Relaxed structures from a DFT study of gaseous guan; name: the neutral radical of the N,N'-diisopropyl-2-dimethylamidoguanidinato ligand

They can include metastable forms and fragments. An ion may have rearranged or come apart. Learned potentials proposed many of the starting structures.

The neutral form of the molecule with SMILES CC(C)[N]C(=NC(C)C)N(C)C (9 C, 20 H and 3 N atoms, doublet), relaxed in ωB97X-D3(BJ):
32
pbc="F F F"
C -3.615 0.205 0.24
C -2.221 -0.418 0.304
C -2.11 -1.436 1.444
N -1.26 0.65 0.537
C -0.028 0.522 0.072
N 0.332 -0.572 -0.603
C 1.732 -0.929 -0.754
C 2.009 -1.235 -2.227
C 1.969 -2.163 0.125
N 0.897 1.552 0.375
C 0.488 2.476 1.424
C 1.41 2.26 -0.793
H -4.376 -0.57 0.054
H -3.855 0.712 1.188
H -3.675 0.949 -0.569
H -1.998 -0.939 -0.642
H -2.876 -2.22 1.332
H -1.119 -1.913 1.439
H -2.258 -0.942 2.418
H 2.405 -0.129 -0.404
H 1.826 -0.354 -2.862
H 3.056 -1.547 -2.365
H 1.351 -2.046 -2.578
H 3.011 -2.507 0.026
H 1.296 -2.982 -0.175
H 1.781 -1.929 1.184
H -0.349 3.13 1.117
H 1.353 3.104 1.688
H 0.169 1.918 2.313
H 0.661 2.965 -1.207
H 2.307 2.834 -0.513
H 1.689 1.557 -1.588

The cation of the molecule with SMILES CC(C)[N]C(=NC(C)C)N(C)C (9 C, 20 H and 3 N atoms, charge +1, singlet), relaxed in ωB97X-D3(BJ):
32
pbc="F F F"
C -2.948 -0.838 -0.524
C -1.714 -1.027 0.358
C -2.065 -1.657 1.704
N -1.121 0.287 0.597
C 0.016 0.645 0.221
N 0.98 -0.325 -0.399
C 1.205 -0.237 -1.657
C 2.07 -1.137 -2.45
C 1.56 -1.356 0.481
N 0.511 1.925 0.216
C 1.885 2.166 0.662
C -0.442 2.952 0.64
H -3.436 -1.806 -0.713
H -3.671 -0.174 -0.026
H -2.682 -0.389 -1.493
H -1.013 -1.699 -0.177
H -2.54 -2.639 1.555
H -1.172 -1.798 2.332
H -2.766 -1.01 2.253
H 0.702 0.597 -2.162
H 1.464 -1.579 -3.258
H 2.841 -0.526 -2.949
H 2.548 -1.933 -1.867
H 2.652 -1.236 0.517
H 1.3 -2.358 0.116
H 1.143 -1.218 1.484
H 1.965 2.143 1.763
H 2.203 3.156 0.309
H 2.578 1.425 0.242
H -0.646 2.894 1.722
H -0.019 3.936 0.399
H -1.39 2.818 0.104

The anion of the molecule with SMILES CC(C)[N]C(=NC(C)C)N(C)C (9 C, 20 H and 3 N atoms, charge -1, singlet), relaxed in ωB97X-D3(BJ):
32
pbc="F F F"
C -2.427 -1.141 -1.271
C -2.259 -0.284 -0.008
C -3.593 0.356 0.393
N -1.275 0.76 -0.202
C -0.019 0.387 -0.096
N 0.432 -0.847 0.08
C 1.793 -1.053 0.525
C 2.18 -2.508 0.236
C 1.944 -0.748 2.025
N 0.948 1.478 -0.231
C 0.432 2.797 0.074
C 1.575 1.464 -1.541
H -3.173 -1.946 -1.126
H -2.755 -0.508 -2.115
H -1.459 -1.599 -1.524
H -1.932 -0.969 0.802
H -4.38 -0.404 0.558
H -3.473 0.943 1.318
H -3.934 1.046 -0.399
H 2.535 -0.411 0.004
H 2.105 -2.713 -0.844
H 3.209 -2.738 0.571
H 1.479 -3.188 0.751
H 2.972 -0.94 2.389
H 1.241 -1.374 2.602
H 1.699 0.308 2.214
H -0.316 3.154 -0.662
H 1.276 3.512 0.105
H -0.063 2.785 1.056
H 0.873 1.788 -2.341
H 2.449 2.142 -1.556
H 1.917 0.449 -1.786

The neutral form of the molecule with SMILES CC(C)N=C([N])N(C)C (6 C, 13 H and 3 N atoms, triplet), relaxed in ωB97X-D3(BJ):
22
pbc="F F F"
C 2.459 0.887 -0.46
C 1.684 0.091 0.598
C 2.428 -1.177 1.008
N 0.403 -0.301 0.018
C -0.653 0.514 0.17
N -0.574 1.57 0.959
N -1.827 0.224 -0.511
C -3.021 0.923 -0.074
C -2.02 -1.128 -1.008
H 1.93 1.817 -0.715
H 2.581 0.289 -1.377
H 3.459 1.148 -0.078
H 1.545 0.736 1.482
H 1.854 -1.743 1.758
H 2.584 -1.829 0.134
H 3.41 -0.927 1.441
H -2.803 1.993 0.059
H -3.799 0.822 -0.844
H -3.418 0.53 0.883
H -2.839 -1.116 -1.742
H -2.277 -1.84 -0.201
H -1.106 -1.481 -1.5

The cation of the molecule with SMILES CC(C)N=C([N])N(C)C (6 C, 13 H and 3 N atoms, charge +1, doublet), relaxed in ωB97X-D3(BJ):
22
pbc="F F F"
C 1.595 0.874 -1.337
C 1.593 -0.257 -0.345
C 2.694 -1.266 -0.449
N 0.711 -0.408 0.569
C -0.312 0.453 0.853
N -0.163 1.61 1.518
N -1.563 0.081 0.56
C -2.738 0.869 0.937
C -1.793 -1.195 -0.112
H 0.722 1.535 -1.246
H 1.637 0.467 -2.36
H 2.511 1.472 -1.204
H 0.799 1.693 1.858
H 2.623 -2.015 0.35
H 2.647 -1.765 -1.43
H 3.67 -0.758 -0.399
H -2.432 1.86 1.283
H -3.395 0.945 0.059
H -3.273 0.341 1.742
H -2.844 -1.48 0.012
H -1.129 -1.957 0.324
H -1.56 -1.099 -1.184

The anion of the molecule with SMILES CC(C)N=C([N])N(C)C (6 C, 13 H and 3 N atoms, charge -1, doublet), relaxed in ωB97X-D3(BJ):
22
pbc="F F F"
C 2.436 1.034 -0.231
C 1.633 0.001 0.58
C 2.468 -1.266 0.793
N 0.392 -0.368 -0.064
C -0.575 0.542 0.019
N -0.533 1.718 0.603
N -1.809 0.193 -0.636
C -2.956 0.987 -0.261
C -2.096 -1.219 -0.747
H 1.827 1.938 -0.384
H 2.694 0.614 -1.219
H 3.373 1.324 0.282
H 1.441 0.457 1.578
H 1.912 -1.99 1.411
H 2.672 -1.746 -0.18
H 3.434 -1.047 1.286
H -2.682 2.051 -0.262
H -3.772 0.821 -0.987
H -3.343 0.74 0.753
H -2.879 -1.378 -1.512
H -2.458 -1.659 0.211
H -1.178 -1.746 -1.034

The neutral form of the molecule with SMILES CC=NC(=NC(C)C)N(C)C (8 C, 17 H and 3 N atoms, singlet), relaxed in ωB97X-D3(BJ):
28
pbc="F F F"
C -1.863 1.91 0.412
C -1.637 1.281 -0.934
N -0.99 0.224 -1.196
C -0.35 -0.485 -0.146
N 0.818 -0.234 0.295
C 1.569 0.916 -0.197
C 2.471 1.42 0.928
C 2.379 0.511 -1.431
N -1.098 -1.533 0.37
C -0.421 -2.388 1.331
C -2.057 -2.223 -0.48
H -1.44 2.928 0.418
H -1.407 1.326 1.223
H -2.945 2.011 0.598
H -2.085 1.805 -1.796
H 0.898 1.746 -0.49
H 3.059 2.295 0.605
H 1.873 1.708 1.807
H 3.167 0.626 1.241
H 1.711 0.186 -2.243
H 3.05 -0.327 -1.18
H 2.991 1.351 -1.797
H -1.169 -3.034 1.813
H 0.35 -3.02 0.852
H 0.078 -1.773 2.09
H -2.797 -2.734 0.155
H -2.585 -1.512 -1.125
H -1.57 -2.98 -1.124

The cation of the molecule with SMILES CC=NC(=NC(C)C)N(C)C (8 C, 17 H and 3 N atoms, charge +1, doublet), relaxed in ωB97X-D3(BJ):
28
pbc="F F F"
C -2.582 1.246 -2.364
C -1.967 0.858 -1.069
N -1.068 -0.043 -0.991
C -0.429 -0.362 0.182
N 0.306 0.602 0.789
C 1.437 1.204 0.102
C 1.952 2.394 0.899
C 2.514 0.141 -0.171
N -0.532 -1.563 0.696
C 0.223 -1.942 1.894
C -1.387 -2.593 0.098
H -2.447 2.329 -2.52
H -3.67 1.073 -2.318
H -2.147 0.686 -3.202
H -2.325 1.371 -0.159
H 1.046 1.543 -0.88
H 2.761 2.896 0.348
H 1.15 3.124 1.08
H 2.349 2.066 1.872
H 3.35 0.606 -0.712
H 2.127 -0.684 -0.789
H 2.906 -0.265 0.774
H 0.562 -1.041 2.42
H -0.435 -2.524 2.553
H 1.091 -2.556 1.611
H -1.616 -2.331 -0.941
H -0.849 -3.55 0.125
H -2.32 -2.684 0.674

The anion of the molecule with SMILES CC=NC(=NC(C)C)N(C)C (8 C, 17 H and 3 N atoms, charge -1, doublet), relaxed in ωB97X-D3(BJ):
28
pbc="F F F"
C -2.633 2.515 -0.119
C -2.108 1.145 0.208
N -0.813 0.882 -0.096
C -0.211 -0.263 0.264
N 1.084 -0.489 0.231
C 1.921 0.626 -0.162
C 3.334 0.404 0.387
C 1.951 0.787 -1.689
N -1.022 -1.361 0.74
C -1.912 -1.889 -0.28
C -0.301 -2.425 1.407
H -2.181 3.314 0.514
H -3.728 2.574 0.015
H -2.402 2.79 -1.165
H -2.637 0.556 0.977
H 1.522 1.575 0.254
H 4.014 1.231 0.113
H 3.309 0.319 1.486
H 3.749 -0.539 -0.01
H 2.595 1.633 -1.998
H 0.93 0.969 -2.053
H 2.338 -0.136 -2.157
H -1.359 -2.472 -1.05
H -2.662 -2.558 0.181
H -2.442 -1.064 -0.775
H 0.348 -2.006 2.187
H -1.033 -3.113 1.87
H 0.35 -3.006 0.721

The neutral form of the molecule with SMILES CC(C)=NC(=NC(C)C)N(C)C (9 C, 19 H and 3 N atoms, singlet), relaxed in ωB97X-D3(BJ):
31
pbc="F F F"
C -2.14 -0.84 0.717
C -1.289 -1.321 -0.434
C -1.635 -2.675 -0.998
N -0.321 -0.676 -0.948
C 0.063 0.579 -0.418
N 0.875 0.743 0.55
C 1.397 -0.409 1.278
C 2.654 -0.934 0.58
C 1.688 0.019 2.715
N -0.497 1.671 -1.067
C -0.86 1.565 -2.472
C 0.002 2.976 -0.67
H -3.197 -0.799 0.407
H -2.076 -1.56 1.549
H -1.831 0.149 1.077
H -1.547 -3.446 -0.215
H -0.965 -2.924 -1.831
H -2.68 -2.689 -1.348
H 0.661 -1.234 1.313
H 2.418 -1.271 -0.441
H 3.093 -1.779 1.135
H 3.407 -0.133 0.512
H 0.773 0.392 3.202
H 2.43 0.833 2.725
H 2.082 -0.822 3.309
H 0.013 1.708 -3.138
H -1.297 0.584 -2.686
H -1.605 2.34 -2.711
H 0.007 3.056 0.424
H 1.035 3.15 -1.023
H -0.658 3.748 -1.093

The cation of the molecule with SMILES CC(C)=NC(=NC(C)C)N(C)C (9 C, 19 H and 3 N atoms, charge +1, doublet), relaxed in ωB97X-D3(BJ):
31
pbc="F F F"
C -2.389 -2.257 1.081
C -1.763 -0.927 0.792
C -2.234 0.252 1.596
N -0.872 -0.863 -0.123
C -0.155 0.242 -0.478
N 0.795 0.706 0.375
C 1.823 -0.197 0.862
C 2.737 -0.608 -0.305
C 2.576 0.451 2.016
N -0.362 0.839 -1.63
C -1.418 0.4 -2.544
C 0.483 1.951 -2.075
H -2.329 -2.473 2.16
H -3.461 -2.218 0.825
H -1.906 -3.058 0.509
H -3.334 0.284 1.601
H -1.837 1.208 1.23
H -1.917 0.117 2.643
H 1.297 -1.11 1.209
H 2.174 -1.119 -1.102
H 3.506 -1.3 0.067
H 3.245 0.272 -0.727
H 1.887 0.743 2.822
H 3.109 1.35 1.673
H 3.314 -0.253 2.427
H -1.041 0.471 -3.573
H -1.691 -0.64 -2.327
H -2.303 1.046 -2.438
H 1.013 2.381 -1.216
H 1.212 1.594 -2.819
H -0.157 2.717 -2.533

The anion of the molecule with SMILES CC(C)=NC(=NC(C)C)N(C)C (9 C, 19 H and 3 N atoms, charge -1, doublet), relaxed in ωB97X-D3(BJ):
31
pbc="F F F"
C -2.813 -0.596 -0.161
C -1.568 -1.237 -0.729
C -1.697 -2.702 -1.059
N -0.316 -0.855 -0.337
C 0.059 0.409 -0.074
N 1.057 0.755 0.703
C 1.707 -0.315 1.432
C 2.74 -1.035 0.555
C 2.37 0.27 2.683
N -0.631 1.505 -0.701
C -0.81 1.38 -2.135
C -0.197 2.831 -0.319
H -3.716 -0.898 -0.722
H -2.973 -0.907 0.9
H -2.747 0.503 -0.162
H -1.766 -3.328 -0.136
H -0.811 -3.053 -1.613
H -2.599 -2.918 -1.66
H 0.964 -1.076 1.746
H 2.232 -1.462 -0.323
H 3.246 -1.851 1.104
H 3.506 -0.318 0.21
H 1.618 0.76 3.323
H 3.113 1.035 2.396
H 2.882 -0.51 3.277
H 0.139 1.553 -2.692
H -1.182 0.375 -2.376
H -1.549 2.123 -2.484
H -0.158 2.913 0.774
H 0.816 3.08 -0.698
H -0.916 3.568 -0.722

The neutral form of the molecule with SMILES CC(C)N=C=NC(C)C (7 C, 14 H and 2 N atoms, singlet), relaxed in ωB97X-D3(BJ):
23
pbc="F F F"
C 1.776 1.727 0.106
C 2.24 0.384 -0.452
C 2.857 -0.507 0.624
N 1.164 -0.359 -1.118
C -0.012 -0.044 -1.17
N -1.183 0.24 -1.361
C -2.293 -0.142 -0.475
C -2.018 0.272 0.969
C -2.578 -1.637 -0.605
H 1.333 2.354 -0.683
H 2.624 2.275 0.547
H 1.018 1.58 0.893
H 3.003 0.566 -1.228
H 3.732 -0.018 1.078
H 3.173 -1.469 0.195
H 2.122 -0.712 1.42
H -3.17 0.416 -0.84
H -1.804 1.35 1.033
H -1.151 -0.279 1.372
H -2.888 0.053 1.608
H -2.769 -1.907 -1.655
H -1.716 -2.226 -0.25
H -3.459 -1.918 -0.006

The cation of the molecule with SMILES CC(C)N=C=NC(C)C (7 C, 14 H and 2 N atoms, charge +1, doublet), relaxed in ωB97X-D3(BJ):
23
pbc="F F F"
C 2.764 1.762 -1.092
C 2.193 0.972 0.083
C 1.915 1.801 1.334
N 0.97 0.31 -0.339
C -0.019 -0.199 -0.688
N -1.033 -0.753 -1.208
C -2.238 -1.166 -0.5
C -2.349 -0.613 0.912
C -2.279 -2.707 -0.575
H 2.937 1.118 -1.966
H 3.727 2.195 -0.785
H 2.09 2.584 -1.374
H 2.863 0.128 0.33
H 2.862 2.236 1.683
H 1.5 1.184 2.144
H 1.22 2.624 1.109
H -3.054 -0.792 -1.146
H -2.309 0.487 0.92
H -1.547 -1.011 1.556
H -3.31 -0.915 1.353
H -2.197 -3.058 -1.613
H -1.467 -3.146 0.023
H -3.242 -3.04 -0.16

The anion of the molecule with SMILES CC(C)N=C=NC(C)C (7 C, 14 H and 2 N atoms, charge -1, doublet), relaxed in ωB97X-D3(BJ):
23
pbc="F F F"
C -3.237 0.859 1.291
C -2.233 0.691 0.146
C -2.952 0.271 -1.144
N -1.226 -0.28 0.525
C -0.029 -0.153 0.067
N 1.001 -0.918 -0.047
C 2.301 -0.321 -0.283
C 3.15 -1.269 -1.137
C 3.014 -0.002 1.039
H -2.718 1.197 2.203
H -4.028 1.59 1.04
H -3.713 -0.11 1.518
H -1.765 1.682 -0.046
H -3.422 -0.718 -1.006
H -2.224 0.184 -1.966
H -3.735 0.996 -1.439
H 2.195 0.636 -0.84
H 2.65 -1.462 -2.1
H 4.156 -0.854 -1.336
H 3.264 -2.238 -0.621
H 2.408 0.705 1.628
H 3.128 -0.925 1.635
H 4.016 0.44 0.875

The neutral form of the molecule with SMILES CC(C)N=[C]N(C)C (6 C, 13 H and 2 N atoms, doublet), relaxed in ωB97X-D3(BJ):
21
pbc="F F F"
C 2.002 -0.094 -1.988
C 1.648 0.433 -0.599
C 2.703 0.05 0.439
N 0.352 -0.106 -0.196
C -0.62 0.537 0.236
N -1.784 0.099 0.758
C -2.898 1.015 0.9
C -2.089 -1.324 0.787
H 1.237 0.201 -2.723
H 2.057 -1.194 -1.976
H 2.976 0.301 -2.32
H 1.579 1.535 -0.642
H 3.693 0.44 0.153
H 2.773 -1.047 0.525
H 2.441 0.455 1.428
H -3.632 0.898 0.081
H -2.522 2.046 0.888
H -3.418 0.838 1.856
H -2.737 -1.545 1.65
H -2.606 -1.647 -0.135
H -1.153 -1.889 0.88

The cation of the molecule with SMILES CC(C)N=[C]N(C)C (6 C, 13 H and 2 N atoms, charge +1, singlet), relaxed in ωB97X-D3(BJ):
21
pbc="F F F"
C 2.209 -0.752 -1.571
C 1.893 -0.661 -0.08
C 2.579 0.5 0.631
N 0.443 -0.536 0.065
C -0.65 -0.186 0.193
N -1.885 0.153 0.333
C -2.699 0.525 -0.839
C -2.515 0.168 1.666
H 3.29 -0.909 -1.69
H 1.685 -1.595 -2.044
H 1.937 0.181 -2.087
H 2.142 -1.615 0.41
H 2.322 1.458 0.154
H 3.668 0.363 0.565
H 2.305 0.54 1.695
H -3.549 -0.167 -0.92
H -3.065 1.554 -0.71
H -2.09 0.464 -1.75
H -2.87 1.185 1.884
H -1.785 -0.137 2.426
H -3.362 -0.533 1.669

The anion of the molecule with SMILES CC(C)N=[C]N(C)C (6 C, 13 H and 2 N atoms, charge -1, singlet), relaxed in ωB97X-D3(BJ):
21
pbc="F F F"
C 1.88 -0.15 -1.937
C 1.597 0.401 -0.534
C 2.746 0.056 0.423
N 0.349 -0.138 -0.031
C -0.551 0.739 0.306
N -1.726 0.158 0.844
C -2.905 0.979 0.874
C -1.989 -1.259 0.74
H 1.068 0.14 -2.623
H 1.918 -1.253 -1.908
H 2.839 0.225 -2.344
H 1.529 1.509 -0.603
H 3.719 0.434 0.057
H 2.817 -1.039 0.547
H 2.547 0.493 1.415
H -3.538 0.866 -0.038
H -2.589 2.031 0.937
H -3.546 0.735 1.747
H -2.705 -1.579 1.522
H -2.418 -1.544 -0.248
H -1.041 -1.803 0.854
